Relaxed structures: YInO3

In YInO3, one In atom in 8 was replaced by Ga or Hg. All runs used one cell of 40 atoms, in which the atoms and the lattice relaxed.

YInO3 (Pnma), relaxed in HSE03:
{"group": "Pnma", "cell": {"a": 5.781, "b": 8.152, "c": 5.474}, "sites": [["In", "4a", 0, 0, 0], ["O", "4c", 0.0702, 0.75, 0.1438], ["O", "8d", 0.1927, 0.5759, 0.6894], ["Y", "4c", 0.0638, 0.25, 0.476]]}

Ga substituting for In in YInO3 (Pnma), 1 in 8, relaxed in HSE06:
40
Lattice="-5.7554 -0.014 -5.4404 5.756 0.0288 -5.441 -0.0303 -8.072 0.0111" pbc="T T T"
O 0.337 -1.92 -10.162
O -1.068 -7.564 -9.263
O -1.13 -4.67 -9.198
Y 0.347 -6.097 -8.328
Y -0.372 -1.968 -8.065
O -3.278 -6.057 -7.392
O 2.462 -6.045 -7.391
O 1.103 -3.371 -7.126
O 1.115 -0.571 -7.137
O -1.791 -3.392 -6.456
O 3.99 -3.383 -6.475
O -1.783 -0.567 -6.469
O 4.047 -0.507 -6.403
O -0.431 -6.056 -6.239
Y -3.29 -1.955 -5.558
Y 2.513 -1.97 -5.561
In -0.015 -4.029 -5.435
In 0 0.007 -5.441
Y -2.542 -6.087 -5.309
Y 3.26 -6.102 -5.313
O 0.401 -2.001 -4.632
O -4.077 -7.55 -4.467
O 1.753 -7.491 -4.401
O -4.02 -4.675 -4.396
O 1.761 -4.665 -4.414
O -1.145 -7.486 -3.733
O -1.132 -4.686 -3.744
O -2.492 -2.012 -3.479
O 3.248 -2 -3.478
Y 0.343 -6.089 -2.805
In -2.893 -4.043 -2.715
In 2.863 -4.022 -2.715
In -2.878 -0.007 -2.72
In 2.878 0.014 -2.721
Y -0.377 -1.961 -2.542
O 1.1 -3.387 -1.673
O 1.039 -0.494 -1.607
O -0.367 -6.137 -0.709
In -0.015 -4.036 0.006
Ga 0 0 0

Ga substituting for In in YInO3 (Pnma), 1 in 8, relaxed in PBEsol:
40
Lattice="-5.7644 -0.0154 -5.4293 5.7651 0.0284 -5.43 -0.0311 -8.05 0.0097" pbc="T T T"
O 0.339 -1.915 -10.133
O -1.063 -7.55 -9.235
O -1.133 -4.674 -9.176
Y 0.357 -6.087 -8.315
Y -0.385 -1.961 -8.047
O -3.29 -6.04 -7.363
O 2.458 -6.028 -7.362
O 1.103 -3.35 -7.116
O 1.108 -0.568 -7.135
O 3.995 -3.36 -6.458
O -1.794 -3.368 -6.441
O -1.793 -0.564 -6.443
O 4.046 -0.503 -6.378
O -0.44 -6.039 -6.24
Y 2.505 -1.96 -5.556
Y -3.307 -1.948 -5.55
In -0.015 -4.019 -5.425
In 0 0.006 -5.43
Y -2.536 -6.077 -5.293
Y 3.277 -6.089 -5.299
O 0.41 -1.998 -4.609
O -4.077 -7.534 -4.472
O 1.763 -7.473 -4.407
O -4.025 -4.677 -4.391
O 1.763 -4.669 -4.409
O -1.138 -7.469 -3.714
O -1.134 -4.687 -3.733
O -2.489 -2.009 -3.487
O 3.26 -1.997 -3.486
Y 0.354 -6.076 -2.803
In -2.898 -4.033 -2.71
In 2.867 -4.011 -2.71
In -2.882 -0.008 -2.715
In 2.883 0.014 -2.715
Y -0.388 -1.951 -2.535
O 1.103 -3.363 -1.673
O 1.032 -0.487 -1.615
O -0.37 -6.122 -0.716
In -0.016 -4.025 0.005
Ga 0 0 0

Ga substituting for In in YInO3 (Pnma), 1 in 8, relaxed in r2SCAN:
40
Lattice="-5.7813 -0.0154 -5.4514 5.7824 0.0254 -5.4525 -0.0291 -8.0497 0.0076" pbc="T T T"
O 0.33 -1.914 -10.194
O -1.066 -7.557 -9.278
O -1.126 -4.649 -9.206
Y 0.356 -6.085 -8.344
Y -0.379 -1.966 -8.091
O -3.286 -6.043 -7.412
O 2.48 -6.031 -7.41
O 1.102 -3.372 -7.152
O 1.113 -0.562 -7.163
O -1.807 -3.397 -6.459
O 4.002 -3.391 -6.479
O -1.796 -0.561 -6.473
O 4.063 -0.503 -6.409
O -0.427 -6.041 -6.252
Y -3.31 -1.955 -5.566
Y 2.519 -1.971 -5.57
In 0.001 0.005 -5.452
In -0.014 -4.02 -5.448
Y -2.547 -6.069 -5.326
Y 3.282 -6.085 -5.33
O 0.399 -1.999 -4.644
O -4.091 -7.537 -4.487
O 1.768 -7.479 -4.424
O -4.03 -4.649 -4.417
O 1.779 -4.643 -4.437
O -1.141 -7.478 -3.734
O -1.13 -4.668 -3.744
O -2.508 -2.009 -3.486
O 3.258 -1.997 -3.484
Y 0.351 -6.074 -2.805
In -2.905 -4.033 -2.722
In 2.877 -4.012 -2.722
In -2.891 -0.008 -2.726
In 2.891 0.013 -2.726
Y -0.384 -1.955 -2.553
O 1.098 -3.391 -1.69
O 1.038 -0.483 -1.619
O -0.358 -6.126 -0.702
In -0.015 -4.025 0.004
Ga 0 0 0

Ga substituting for In in YInO3 (Pnma), 1 in 8, relaxed in r2SCAN+D3(BJ):
40
Lattice="-5.7738 -0.0149 -5.4373 5.7747 0.0237 -5.4383 -0.0277 -8.0095 0.0068" pbc="T T T"
O 0.326 -1.905 -10.171
O -1.063 -7.522 -9.251
O -1.119 -4.618 -9.176
Y 0.36 -6.055 -8.322
Y -0.382 -1.959 -8.072
O -3.279 -6.013 -7.394
O 2.479 -6.002 -7.391
O 1.098 -3.361 -7.139
O 1.109 -0.558 -7.148
O 3.993 -3.383 -6.456
O -1.795 -0.556 -6.452
O -1.808 -3.386 -6.437
O 4.057 -0.501 -6.39
O -0.424 -6.01 -6.237
Y 2.512 -1.963 -5.556
Y -3.309 -1.947 -5.552
In -0.013 -4 -5.434
In 0 0.004 -5.438
Y 3.283 -6.054 -5.317
Y -2.538 -6.037 -5.313
O 0.398 -1.99 -4.632
O -4.083 -7.5 -4.479
O 1.768 -7.444 -4.417
O -4.019 -4.618 -4.412
O 1.781 -4.615 -4.432
O -1.136 -7.443 -3.72
O -1.125 -4.64 -3.73
O -2.505 -1.999 -3.478
O 3.252 -1.988 -3.475
Y 0.355 -6.041 -2.796
In -2.901 -4.012 -2.715
In 2.874 -3.993 -2.716
In -2.887 -0.007 -2.719
In 2.887 0.012 -2.719
Y -0.386 -1.946 -2.547
O 1.092 -3.382 -1.693
O 1.036 -0.479 -1.618
O -0.353 -6.096 -0.698
In -0.014 -4.005 0.003
Ga 0 0 0

Ga substituting for In in YInO3 (Pnma), 1 in 8, relaxed in HSE03:
40
Lattice="-5.7569 -0.0138 -5.4425 5.7575 0.0291 -5.4431 -0.0303 -8.0792 0.0114" pbc="T T T"
O 0.338 -1.922 -10.164
O -1.069 -7.569 -9.267
O -1.131 -4.675 -9.202
Y 0.347 -6.102 -8.331
Y -0.372 -1.97 -8.068
O -3.28 -6.062 -7.394
O 2.462 -6.05 -7.393
O 1.103 -3.373 -7.128
O 1.116 -0.572 -7.139
O -1.791 -3.393 -6.459
O 3.991 -3.384 -6.478
O -1.783 -0.568 -6.472
O 4.048 -0.508 -6.406
O -0.432 -6.061 -6.242
Y -3.29 -1.957 -5.56
Y 2.514 -1.971 -5.564
In -0.015 -4.032 -5.437
In 0 0.008 -5.443
Y -2.543 -6.093 -5.31
Y 3.261 -6.107 -5.314
O 0.402 -2.003 -4.633
O -4.078 -7.556 -4.468
O 1.753 -7.496 -4.402
O -4.021 -4.68 -4.396
O 1.761 -4.671 -4.415
O -1.146 -7.492 -3.735
O -1.133 -4.691 -3.746
O -2.492 -2.014 -3.481
O 3.25 -2.002 -3.48
Y 0.342 -6.094 -2.806
In -2.894 -4.046 -2.716
In 2.864 -4.025 -2.716
In -2.878 -0.007 -2.721
In 2.879 0.015 -2.722
Y -0.377 -1.962 -2.543
O 1.101 -3.389 -1.672
O 1.039 -0.495 -1.607
O -0.368 -6.142 -0.71
In -0.015 -4.04 0.006
Ga 0 0 0

Hg substituting for In in YInO3 (Pnma), 1 in 8, spin-polarized, relaxed in HSE06:
40
Lattice="-5.7742 0.0645 -5.4717 5.7509 0.0479 -5.4467 0.0113 -8.2987 0.0854" pbc="T T T"
O 0.482 -2.163 -10.006
O -1.141 -7.489 -9.17
O -1.149 -4.685 -9.172
Y 0.368 -6.078 -8.269
Y -0.362 -2.052 -8.017
O -3.304 -6.164 -7.352
O 2.454 -6.172 -7.341
O 1.104 -3.493 -7.107
O 1.134 -0.626 -7.115
O -1.762 -3.412 -6.472
O 3.998 -3.343 -6.485
O -1.788 -0.521 -6.495
O 3.97 -0.522 -6.475
O -0.401 -6.155 -6.18
Y -3.262 -1.991 -5.573
Y 2.498 -1.985 -5.554
In -0.012 0.056 -5.459
In -0.006 -4.093 -5.417
Y -2.51 -6.201 -5.279
Y 3.25 -6.195 -5.26
O 0.389 -2.031 -4.653
O -3.982 -7.664 -4.358
O 1.75 -4.775 -4.361
O 1.776 -7.665 -4.338
O -4.01 -4.843 -4.348
O -1.146 -7.56 -3.718
O -1.116 -4.694 -3.726
O -2.466 -2.015 -3.492
O 3.292 -2.022 -3.481
Y 0.35 -6.134 -2.816
In -2.881 -4.117 -2.693
In 2.881 -4.125 -2.681
In -2.887 0.032 -2.736
In 2.875 0.024 -2.723
Y -0.379 -2.109 -2.564
O 1.137 -3.501 -1.661
O 1.129 -0.697 -1.663
O -0.494 -6.023 -0.827
In 0.006 -4.149 0.043
Hg 0 0 0

Hg substituting for In in YInO3 (Pnma), 1 in 8, spin-polarized, relaxed in PBEsol:
40
Lattice="-5.7875 0.0575 -5.4623 5.7591 0.0475 -5.432 0.0068 -8.2646 0.0799" pbc="T T T"
O 0.474 -2.145 -9.978
O -1.155 -7.461 -9.146
O -1.15 -4.682 -9.149
Y 0.375 -6.069 -8.264
Y -0.383 -2.042 -7.995
O -3.32 -6.139 -7.331
O 2.449 -6.141 -7.314
O 1.099 -3.464 -7.096
O 1.122 -0.627 -7.111
O -1.776 -3.401 -6.451
O 3.998 -3.338 -6.46
O -1.799 -0.535 -6.474
O 3.961 -0.545 -6.465
O -0.41 -6.137 -6.186
Y -3.284 -1.992 -5.567
Y 2.485 -1.988 -5.546
In -0.011 -4.08 -5.407
In -0.014 0.052 -5.447
Y -2.507 -6.172 -5.269
Y 3.262 -6.168 -5.247
O 0.388 -2.023 -4.629
O -4.019 -4.821 -4.354
O 1.755 -4.759 -4.363
O -3.983 -7.615 -4.349
O 1.777 -7.624 -4.34
O -1.144 -7.532 -3.704
O -1.121 -4.696 -3.718
O -2.47 -2.018 -3.501
O 3.298 -2.02 -3.483
Y 0.361 -6.117 -2.819
In -2.89 -4.104 -2.691
In 2.883 -4.109 -2.676
In -2.894 0.029 -2.731
In 2.88 0.024 -2.716
Y -0.397 -2.09 -2.551
O 1.128 -3.478 -1.666
O 1.133 -0.699 -1.668
O -0.496 -6.015 -0.837
In 0.003 -4.132 0.04
Hg 0 0 0

Hg substituting for In in YInO3 (Pnma), 1 in 8, spin-polarized, relaxed in r2SCAN:
40
Lattice="-5.8083 0.0597 -5.4871 5.7836 0.0479 -5.4608 0.0081 -8.2531 0.0824" pbc="T T T"
O 0.476 -2.141 -10.037
O -1.149 -7.463 -9.175
O -1.147 -4.653 -9.189
Y 0.374 -6.051 -8.289
Y -0.375 -2.04 -8.044
O -3.319 -6.129 -7.378
O 2.472 -6.132 -7.366
O 1.099 -3.483 -7.139
O 1.127 -0.608 -7.15
O -1.787 -3.412 -6.475
O 4.015 -3.336 -6.493
O -1.804 -0.514 -6.505
O 3.964 -0.504 -6.479
O -0.398 -6.126 -6.196
Y -3.288 -1.978 -5.582
Y 2.502 -1.982 -5.563
In -0.012 0.054 -5.474
In -0.008 -4.073 -5.433
Y -2.519 -6.163 -5.302
Y 3.272 -6.167 -5.284
O 0.382 -2.019 -4.669
O -3.98 -7.642 -4.386
O 1.788 -7.631 -4.361
O -4.031 -4.81 -4.373
O 1.771 -4.733 -4.391
O -1.143 -7.537 -3.716
O -1.115 -4.663 -3.726
O -2.488 -2.013 -3.499
O 3.303 -2.017 -3.487
Y 0.359 -6.106 -2.822
In -2.9 -4.097 -2.702
In 2.896 -4.103 -2.689
In -2.904 0.03 -2.744
In 2.892 0.024 -2.73
Y -0.39 -2.095 -2.577
O 1.13 -3.493 -1.677
O 1.132 -0.682 -1.691
O -0.492 -6.004 -0.829
In 0.004 -4.127 0.041
Hg 0 0 0

Hg substituting for In in YInO3 (Pnma), 1 in 8, spin-polarized, relaxed in r2SCAN+D3(BJ):
40
Lattice="-5.803 0.0588 -5.4743 5.7798 0.0483 -5.4495 0.0072 -8.1979 0.0825" pbc="T T T"
O 0.475 -2.121 -10.013
O -1.143 -4.621 -9.165
O -1.138 -7.426 -9.143
Y 0.377 -6.01 -8.267
Y -0.38 -2.022 -8.027
O -3.314 -6.085 -7.363
O 2.472 -6.087 -7.352
O 1.093 -3.464 -7.13
O 1.122 -0.596 -7.141
O -1.791 -3.396 -6.452
O 4.012 -3.313 -6.474
O -1.805 -0.507 -6.487
O 3.947 -0.482 -6.45
O -0.394 -6.086 -6.181
Y -3.29 -1.96 -5.566
Y 2.496 -1.969 -5.548
In -0.012 0.054 -5.462
In -0.008 -4.045 -5.421
Y -2.512 -6.122 -5.293
Y 3.274 -6.131 -5.275
O 0.378 -2.004 -4.661
O -3.963 -7.609 -4.391
O 1.789 -7.584 -4.355
O -4.028 -4.778 -4.367
O 1.775 -4.695 -4.389
O -1.138 -7.495 -3.701
O -1.109 -4.627 -3.711
O -2.488 -2.003 -3.489
O 3.298 -2.005 -3.479
Y 0.364 -6.068 -2.814
In -2.898 -4.07 -2.696
In 2.893 -4.075 -2.684
In -2.901 0.029 -2.737
In 2.89 0.024 -2.725
Y -0.393 -2.08 -2.574
O 1.127 -3.47 -1.676
O 1.122 -0.665 -1.698
O -0.491 -5.97 -0.828
In 0.004 -4.099 0.041
Hg 0 0 0

Hg substituting for In in YInO3 (Pnma), 1 in 8, spin-polarized, relaxed in HSE03:
40
Lattice="-5.7747 0.0634 -5.472 5.7507 0.047 -5.4465 0.0112 -8.3124 0.0837" pbc="T T T"
O 0.482 -2.17 -10.006
O -1.146 -7.499 -9.174
O -1.15 -4.696 -9.173
Y 0.367 -6.091 -8.273
Y -0.362 -2.057 -8.016
O -3.306 -6.176 -7.352
O 2.453 -6.184 -7.34
O 1.107 -3.495 -7.105
O 1.134 -0.629 -7.115
O -1.762 -3.418 -6.474
O 3.998 -3.351 -6.487
O -1.786 -0.528 -6.497
O 3.974 -0.533 -6.481
O -0.403 -6.166 -6.184
Y -3.262 -1.998 -5.575
Y 2.498 -1.992 -5.556
In -0.012 0.055 -5.459
In -0.006 -4.101 -5.417
Y -2.511 -6.21 -5.279
Y 3.249 -6.204 -5.26
O 0.39 -2.036 -4.651
O -3.987 -7.669 -4.354
O 1.749 -4.784 -4.361
O 1.774 -7.674 -4.338
O -4.011 -4.851 -4.348
O -1.147 -7.573 -3.72
O -1.119 -4.707 -3.73
O -2.465 -2.018 -3.495
O 3.293 -2.026 -3.483
Y 0.349 -6.145 -2.818
In -2.882 -4.124 -2.694
In 2.881 -4.133 -2.681
In -2.887 0.032 -2.736
In 2.875 0.024 -2.723
Y -0.38 -2.111 -2.562
O 1.137 -3.506 -1.662
O 1.133 -0.703 -1.661
O -0.494 -6.032 -0.829
In 0.006 -4.156 0.042
Hg 0 0 0
